Relaxed structures: I4/mmm Ca4As2O(001) on P3221 SiO2(01-11)

5 cells of Ca4As2O(001) on 3 of SiO2(01-11), with [120] along [10-1-1]; the film is strained by +2.1% and −4.5% in the plane and +0.8% along its normal. The learned potential PET-MAD placed the film on the substrate, for up to three pairs of terminations. DFT then relaxed up to 6 Å on each side of the interface, with the rest of the substrate held and the rest of the film rigid, and the same atoms of each slab alone.

The interface (30 As, 60 Ca, 123 O and 54 Si atoms), relaxed in r2SCAN+rVV10:
267
Lattice="7.311 6.8404 0 -7.311 6.8404 0 0 0 56" pbc="T T F"
O -1.329 5.478 7.428
O 3.545 5.478 7.428
O 1.108 12.318 7.428
O -3.066 3.472 8.227
O 1.808 3.472 8.227
O -0.629 10.313 8.227
Si -2.143 4.816 8.543
Si 2.731 4.816 8.543
Si 0.294 11.656 8.543
O -0.113 1.616 8.693
O -2.55 8.456 8.693
O 2.324 8.456 8.693
Si 1.31 2.265 9.113
Si -1.127 9.106 9.113
Si 3.747 9.106 9.113
O -5.008 7.83 9.241
O -0.134 7.83 9.241
O 4.74 7.83 9.241
O -3.228 5.864 9.332
O 1.646 5.864 9.332
O -0.791 12.705 9.332
Si -3.504 7.403 9.398
Si 1.37 7.403 9.398
Si 6.244 7.403 9.398
O -1.294 4.306 9.9
O 3.58 4.306 9.9
O 1.143 11.146 9.9
O 1.1 2.708 10.673
O -1.337 9.549 10.673
O 3.537 9.549 10.673
O -0.722 0.84 11.344
O -3.159 7.68 11.344
O 1.715 7.68 11.344
Si -1.28 4.703 11.432
Si 3.594 4.703 11.432
Si 1.157 11.543 11.432
O -5.162 5.973 11.715
O -0.288 5.973 11.715
O 4.586 5.973 11.715
Si 0.173 2.236 11.866
Si -2.264 9.077 11.866
Si 2.61 9.077 11.866
O -2.695 5.136 12.067
O 2.179 5.136 12.067
O -0.258 11.976 12.067
O -0.857 3.386 12.295
Si -3.714 6.329 12.286
Si 1.16 6.329 12.286
Si 6.034 6.329 12.286
O -3.294 10.226 12.295
O 1.58 10.226 12.295
O 1.107 1.922 13.121
O -1.33 8.762 13.121
O 3.544 8.762 13.121
O -3.767 6.646 13.862
O 1.107 6.646 13.862
O 5.981 6.646 13.862
Si 1.132 2.183 14.717
Si -1.305 9.024 14.717
Si 3.569 9.024 14.717
O -0.762 5.115 14.865
O 4.112 5.115 14.865
O 1.675 11.955 14.865
O -2.782 3.445 15.037
O 2.092 3.444 15.037
O -0.345 10.285 15.037
Si -4.701 6.402 15.152
Si 0.173 6.402 15.152
Si 5.047 6.402 15.152
O -0.345 2.519 15.267
O -2.782 9.36 15.267
O 2.092 9.36 15.267
O -5.636 7.689 15.439
O -0.762 7.689 15.439
O 4.112 7.689 15.439
Si -1.305 3.78 15.588
Si 3.569 3.78 15.588
Si 1.132 10.621 15.588
O -3.767 6.158 16.443
O 1.107 6.158 16.443
O 5.981 6.158 16.443
O -1.33 4.042 17.183
O 3.544 4.042 17.183
O 1.107 10.882 17.183
Si -3.742 6.419 18.038
Si 1.132 6.419 18.038
Si 6.006 6.419 18.038
O 1.675 2.51 18.186
O -0.762 9.351 18.186
O 4.112 9.351 18.186
O -0.345 0.84 18.359
O -2.782 7.68 18.359
O 2.092 7.68 18.359
Si -2.264 3.797 18.474
Si 2.61 3.797 18.474
Si 0.173 10.638 18.474
O -5.219 6.755 18.589
O -0.345 6.755 18.589
O 4.529 6.755 18.589
O -3.199 5.085 18.761
O 1.675 5.085 18.761
O -0.762 11.925 18.761
Si 1.132 1.176 18.909
Si -1.305 8.016 18.909
Si 3.569 8.016 18.909
O -1.33 3.553 19.764
O 3.544 3.553 19.764
O 1.107 10.393 19.764
O 1.107 1.437 20.505
O -1.33 8.277 20.505
O 3.544 8.277 20.505
Si -1.291 3.871 21.345
Si 3.583 3.86 21.332
Si 1.15 10.724 21.344
O 4.524 5.154 21.509
O -3.121 6.841 21.544
O 1.694 6.812 21.544
O -5.187 5.156 21.574
O -0.337 5.151 21.612
O 6.505 6.814 21.647
Si 0.177 1.241 21.823
O 2.092 4.175 21.846
Si -2.197 8.13 21.85
Si 2.626 8.103 21.818
O -2.765 4.218 21.897
O -0.323 11.069 21.901
O -0.709 2.567 22.094
O -3.129 9.425 22.12
O 1.706 9.402 22.086
Si 1.144 5.439 22.179
Si -3.729 5.492 22.18
Si -1.37 12.259 22.229
O -6.24 7.822 23.147
O 3.546 7.915 23.143
O -1.221 8.018 23.159
O -3.822 5.809 23.741
O 5.641 5.429 23.799
O 1.138 5.611 23.766
Si -6.042 8.006 24.729
Si 3.769 8.126 24.72
Si -1.068 8.077 24.766
O 1.727 10.984 24.767
O 2.348 2.356 24.936
O -2.422 2.385 25.047
Si -4.559 5.371 25.113
Si 0.483 5.398 25.217
O -0.461 4.075 25.277
Si 5.109 5.357 25.325
O -0.612 6.637 25.347
O 4.134 6.703 25.448
O -0.13 9.257 25.396
O -5.553 6.652 25.472
O -2.514 8.263 25.505
O 2.388 8.572 25.513
O -0.079 1.494 25.58
O -3.034 10.792 25.633
Si 1.357 9.861 25.877
Si -1.116 2.753 25.966
Si -3.713 9.329 25.958
O -3.514 5.019 26.214
O 1.614 5.414 26.313
O -0.949 12.143 26.283
Ca -2.195 6.298 27.211
Ca 2.598 7.208 27.371
Ca -7.193 6.742 27.525
Ca -1.377 10.227 27.574
As 1.441 10.659 28.121
Ca 1.51 4.271 28.193
As -4.141 8.582 28.15
As -1.238 2.774 28.266
As 0.085 6.949 28.737
As 4.392 5.545 28.761
Ca -3.577 3.48 30.131
O -7.162 6.888 30.541
Ca -2.075 7.616 30.546
Ca 0.775 2.121 30.619
O 1.515 4.173 30.634
Ca 5.167 7.603 30.572
Ca 0.814 8.977 30.62
Ca -0.724 11.715 30.646
Ca 3.754 3.525 30.678
Ca -0.695 4.911 30.668
O -2.898 5.528 30.74
Ca -5.02 6.193 30.663
Ca 2.269 6.293 30.733
O 3.04 8.37 30.867
O -1.389 9.658 30.878
As -1.385 2.822 32.693
As 4.464 5.558 32.693
As 0.077 6.926 32.693
As -4.309 8.294 32.693
As 1.539 11.03 32.693
Ca 0.076 0.085 33.224
Ca 1.538 4.189 33.224
Ca -2.849 5.557 33.224
Ca 3 8.294 33.224
Ca -1.387 9.662 33.224
Ca -1.387 2.822 35.647
Ca 4.462 5.558 35.647
Ca 0.075 6.926 35.647
Ca -4.311 8.294 35.647
Ca 1.538 11.03 35.647
As 0.076 0.085 36.18
As 1.538 4.189 36.18
As -2.849 5.557 36.18
As 3 8.293 36.18
As -1.387 9.662 36.18
Ca 0.807 2.138 38.309
O -1.387 2.822 38.307
Ca -3.58 3.506 38.309
Ca 3.731 3.506 38.306
Ca -0.656 4.874 38.306
O 4.462 5.558 38.307
Ca -5.043 6.242 38.306
Ca 2.269 6.242 38.309
O 0.075 6.926 38.307
Ca -2.118 7.61 38.309
Ca 5.193 7.61 38.306
O -4.311 8.294 38.307
Ca 0.806 8.978 38.306
O 1.537 11.03 38.307
Ca -0.655 11.714 38.309
As 0.077 0.086 40.436
As 1.539 4.19 40.436
As -2.847 5.558 40.436
As 3.001 8.294 40.436
As -1.385 9.662 40.436
Ca -1.387 2.821 40.967
Ca 4.462 5.557 40.967
Ca 0.075 6.926 40.967
Ca -4.311 8.294 40.967
Ca 1.538 11.03 40.967
Ca 0.075 0.086 43.389
Ca 1.538 4.19 43.389
Ca -2.849 5.558 43.389
Ca 3 8.294 43.389
Ca -1.387 9.662 43.389
As -1.387 2.821 43.922
As 4.462 5.557 43.922
As 0.076 6.925 43.922
As -4.311 8.293 43.922
As 1.538 11.03 43.922
Ca 0.805 2.135 46.034
Ca -3.582 3.503 46.034
Ca 2.267 6.239 46.034
Ca -2.119 7.607 46.034
Ca -0.657 11.712 46.034
O 0.074 0.084 46.106
Ca 3.73 3.505 46.059
O 1.536 4.189 46.106
Ca -0.657 4.873 46.059
O -2.85 5.557 46.106
Ca -5.044 6.241 46.059
Ca 5.192 7.609 46.059
O 2.998 8.293 46.106
Ca 0.805 8.977 46.059
O -1.388 9.661 46.106
As -1.388 2.82 48.176
As 4.461 5.556 48.176
As 0.074 6.924 48.176
As -4.312 8.292 48.176
As 1.537 11.028 48.176
Ca 0.073 0.09 48.589
Ca 1.535 4.194 48.589
Ca -2.852 5.562 48.589
Ca 2.997 8.298 48.589
Ca -1.39 9.666 48.589

The strained slab of I4/mmm Ca4As2O(001) alone (30 As, 60 Ca and 15 O atoms), relaxed in r2SCAN+rVV10:
105
Lattice="7.311 6.8404 0 -7.311 6.8404 0 0 0 33.6" pbc="T T F"
Ca 1.548 4.171 6.513
Ca -2.838 5.533 6.516
Ca -7.228 6.903 6.513
Ca 3.008 8.273 6.512
Ca -1.384 9.639 6.515
As -1.376 2.795 6.927
As 4.471 5.532 6.926
As 0.087 6.899 6.926
As -4.301 8.27 6.927
As 1.548 11.005 6.926
O 1.548 4.164 9
Ca -0.645 4.849 9.044
O -2.838 5.532 8.989
Ca -5.033 6.217 9.038
O -7.225 6.9 8.99
Ca 5.204 7.584 9.04
O 3.01 8.269 8.992
Ca 0.818 8.953 9.038
O -1.376 9.636 8.991
Ca -3.571 10.321 9.045
Ca 0.816 2.112 9.075
Ca -3.569 3.479 9.079
Ca 2.279 6.218 9.076
Ca -2.107 7.584 9.077
Ca -0.645 11.688 9.077
As -1.374 2.797 11.192
As 4.474 5.533 11.192
As 0.088 6.901 11.192
As -4.299 8.269 11.192
As 1.55 11.005 11.192
Ca 1.549 4.164 11.723
Ca -2.838 5.532 11.723
Ca -7.225 6.9 11.723
Ca 3.011 8.268 11.723
Ca -1.376 9.636 11.723
Ca -1.376 2.796 14.146
Ca 4.473 5.533 14.146
Ca 0.086 6.901 14.146
Ca -4.301 8.269 14.146
Ca 1.548 11.005 14.146
As 1.549 4.164 14.678
As -2.838 5.532 14.678
As -7.225 6.9 14.678
As 3.011 8.268 14.678
As -1.376 9.636 14.678
Ca 0.818 2.112 16.808
O -1.376 2.797 16.805
Ca -3.569 3.481 16.808
Ca -0.645 4.849 16.805
O 4.473 5.533 16.805
Ca -5.032 6.217 16.805
Ca 2.28 6.217 16.808
O 0.086 6.901 16.805
Ca -2.107 7.585 16.808
Ca 5.204 7.585 16.805
O -4.301 8.269 16.805
Ca 0.817 8.953 16.805
Ca -3.57 10.321 16.805
O 1.548 11.005 16.805
Ca -0.645 11.689 16.808
As 1.55 4.165 18.934
As -2.837 5.533 18.934
As -7.223 6.901 18.934
As 3.012 8.269 18.934
As -1.374 9.637 18.934
Ca -1.376 2.796 19.465
Ca 4.473 5.532 19.465
Ca 0.086 6.9 19.465
Ca -4.3 8.268 19.465
Ca 1.549 11.005 19.465
Ca 1.548 4.165 21.888
Ca -2.838 5.533 21.888
Ca -7.225 6.901 21.888
Ca 3.01 8.269 21.888
Ca -1.376 9.637 21.888
As -1.376 2.796 22.42
As 4.473 5.532 22.42
As 0.086 6.9 22.42
As -4.3 8.268 22.42
As 1.549 11.004 22.42
Ca 0.816 2.11 24.532
Ca -3.571 3.478 24.532
Ca 2.278 6.214 24.532
Ca -2.108 7.582 24.532
Ca -0.646 11.687 24.532
O 1.547 4.163 24.604
Ca -0.646 4.848 24.557
O -2.84 5.532 24.604
Ca -5.033 6.216 24.557
O -7.226 6.9 24.604
Ca 5.203 7.584 24.557
O 3.009 8.268 24.604
Ca 0.816 8.952 24.557
O -1.377 9.636 24.604
Ca -3.571 10.32 24.557
As -1.377 2.795 26.675
As 4.472 5.531 26.675
As 0.085 6.899 26.675
As -4.301 8.267 26.675
As 1.548 11.003 26.675
Ca 1.546 4.168 27.088
Ca -2.841 5.537 27.088
Ca -7.228 6.905 27.088
Ca 3.008 8.273 27.088
Ca -1.379 9.641 27.088
